Relaxed crystal structures

La2Hf2O7 (Fd-3m), relaxed in HSE06:
{"group": "Fd-3m", "origin": 2, "cell": {"a": 10.764}, "sites": [["La", "16c", 0, 0, 0], ["Hf", "16d", 0.5, 0.5, 0.5], ["O", "8a", 0.125, 0.125, 0.125], ["O", "48f", 0.4196, 0.125, 0.125]]}

La3Si6N11 (P4bm), relaxed in HSE06:
{"group": "P4bm", "cell": {"a": 10.174, "c": 4.847}, "sites": [["La", "2a", 0, 0, 0], ["La", "4c", 0.6812, 0.1812, 0.0132], ["Si", "8d", 0.2092, 0.0787, 0.5377], ["Si", "4c", 0.1169, 0.6169, 0.0479], ["N", "8d", 0.2323, 0.0749, 0.1849], ["N", "8d", 0.0796, 0.1782, 0.6449], ["N", "4c", 0.1542, 0.6542, 0.7018], ["N", "2b", 0.5, 0, 0.0717]]}

La3Sc2Al3O12 (Ia-3d), relaxed in HSE06:
{"group": "Ia-3d", "cell": {"a": 12.706}, "sites": [["La", "24c", 0.125, 0, 0.25], ["Sc", "16a", 0, 0, 0], ["Al", "24d", 0.375, 0, 0.25], ["O", "96h", -0.0346, 0.0507, 0.1548]]}

Cs2KLaH6 (Fm-3m), relaxed in HSE06:
{"group": "Fm-3m", "cell": {"a": 10}, "sites": [["Cs", "8c", 0.25, 0.25, 0.25], ["K", "4b", 0.5, 0.5, 0.5], ["La", "4a", 0, 0, 0], ["H", "24e", 0.2344, 0, 0]]}

LaLuI6 (R3), relaxed in HSE06:
{"group": "R3", "cell": {"a": 7.869, "c": 23.095}, "sites": [["La", "3a", 0, 0, 0], ["Lu", "3a", 0, 0, 0.3332], ["I", "9b", 0.0341, 0.3517, 0.0763], ["I", "9b", 0.3169, 0.3513, -0.0766]]}

NaLa2Al3Hf2O12 (I41/acd), relaxed in HSE06:
{"group": "I4_1/acd", "origin": 2, "cell": {"a": 12.683, "c": 12.734}, "sites": [["Na", "8b", 0, 0.25, 0.125], ["La", "16e", 0.1187, 0, 0.25], ["Hf", "16c", 0, 0, 0], ["Al", "8a", 0, 0.25, 0.375], ["Al", "16e", 0.3724, 0, 0.25], ["O", "32g", -0.0382, 0.0423, 0.1529], ["O", "32g", 0.0515, 0.152, -0.0368], ["O", "32g", 0.1543, -0.0317, 0.0497]]}

NaLa5Si12O2N20 (P4), relaxed in HSE06:
{"group": "P4", "cell": {"a": 10.137, "c": 4.834}, "sites": [["La", "1a", 0, 0, 0], ["Na", "1b", 0.5, 0.5, -0.0255], ["La", "4d", 0.677, 0.198, 0.0153], ["Si", "4d", 0.2116, 0.0732, 0.5401], ["Si", "4d", 0.5723, 0.7096, 0.5309], ["Si", "4d", 0.1141, 0.619, 0.0441], ["N", "4d", 0.2369, 0.0649, 0.1864], ["N", "4d", 0.5684, 0.742, 0.1803], ["N", "4d", 0.0847, 0.1765, 0.6483], ["N", "4d", 0.6826, 0.5881, 0.6238], ["N", "4d", 0.1471, 0.6469, 0.6984], ["O", "2c", 0, 0.5, 0.0689]]}

CaLa5Si12ON21 (P1), relaxed in HSE06:
{"group": "P1", "cell": {"a": 10.101, "b": 10.157, "c": 4.854, "alpha": 90.05, "beta": 90.02, "gamma": 89.78}, "sites": [["La", "1a", 0, 0, 0], ["Ca", "1a", 0.5046, 0.5062, 0.9678], ["La", "1a", 0.6782, 0.1919, 0.0076], ["La", "1a", 0.8143, 0.6809, 0.0053], ["La", "1a", 0.3275, 0.8159, 0.0029], ["La", "1a", 0.1943, 0.3367, 0.0213], ["Si", "1a", 0.2144, 0.0822, 0.529], ["Si", "1a", 0.9203, 0.2143, 0.5265], ["Si", "1a", 0.7927, 0.9245, 0.53], ["Si", "1a", 0.0797, 0.7956, 0.5303], ["Si", "1a", 0.5801, 0.7126, 0.5242], ["Si", "1a", 0.2941, 0.5831, 0.524], ["Si", "1a", 0.4244, 0.2981, 0.5263], ["Si", "1a", 0.7102, 0.4268, 0.5258], ["Si", "1a", 0.1187, 0.6241, 0.037], ["Si", "1a", 0.3832, 0.1226, 0.0408], ["Si", "1a", 0.8876, 0.3873, 0.0404], ["Si", "1a", 0.6188, 0.8886, 0.0383], ["N", "1a", 0.23, 0.0862, 0.18], ["N", "1a", 0.9347, 0.2371, 0.1789], ["N", "1a", 0.7698, 0.931, 0.1776], ["N", "1a", 0.0783, 0.7746, 0.1776], ["N", "1a", 0.5757, 0.7378, 0.1725], ["N", "1a", 0.2701, 0.5782, 0.1715], ["N", "1a", 0.4291, 0.2727, 0.1748], ["N", "1a", 0.7355, 0.4276, 0.1745], ["O", "1a", 0.0804, 0.1833, 0.6327], ["N", "1a", 0.8303, 0.0825, 0.6375], ["N", "1a", 0.9213, 0.8242, 0.64], ["N", "1a", 0.1746, 0.9298, 0.6404], ["N", "1a", 0.6828, 0.5853, 0.6298], ["N", "1a", 0.4211, 0.6844, 0.6298], ["N", "1a", 0.318, 0.4231, 0.6271], ["N", "1a", 0.5835, 0.3243, 0.6335], ["N", "1a", 0.1566, 0.6603, 0.6916], ["N", "1a", 0.3444, 0.1616, 0.6951], ["N", "1a", 0.8508, 0.3502, 0.6933], ["N", "1a", 0.6544, 0.8516, 0.6916], ["N", "1a", 0.0032, 0.5056, 0.063], ["N", "1a", 0.5, 0.0053, 0.0627]]}

CaLa5Si12ON21 (Cm), relaxed in HSE06:
{"group": "Cm", "cell": {"a": 14.383, "b": 14.273, "c": 4.851, "beta": 90.09}, "sites": [["Ca", "2a", 0, 0, 0], ["La", "2a", 0.3741, 0, 0.0331], ["La", "4b", 0.1903, 0.32, 0.04], ["La", "4b", 0.4394, 0.2527, 0.019], ["Si", "2a", 0.5735, 0, 0.0706], ["Si", "2a", 0.8076, 0, 0.0619], ["Si", "4b", 0.0056, 0.3932, 0.5602], ["Si", "4b", 0.0812, 0.1833, 0.5594], ["Si", "4b", 0.1852, 0.1174, 0.0668], ["Si", "4b", 0.2943, 0.1818, 0.5584], ["Si", "4b", 0.372, 0.3935, 0.5519], ["O", "2a", 0.1814, 0, 0.0897], ["N", "2a", 0.5351, 0, 0.726], ["N", "2a", 0.6899, 0, 0.0925], ["N", "2a", 0.8398, 0, 0.7127], ["N", "4b", 0.0186, 0.4032, 0.2076], ["N", "4b", 0.0704, 0.2991, 0.6687], ["N", "4b", 0.092, 0.1707, 0.2077], ["N", "4b", 0.1879, 0.1476, 0.7209], ["N", "4b", 0.2845, 0.1625, 0.2067], ["N", "4b", 0.3063, 0.2979, 0.6582], ["N", "4b", 0.3585, 0.4018, 0.1991], ["N", "4b", 0.3908, 0.1209, 0.6662], ["N", "4b", 0.4849, 0.3757, 0.6652]]}
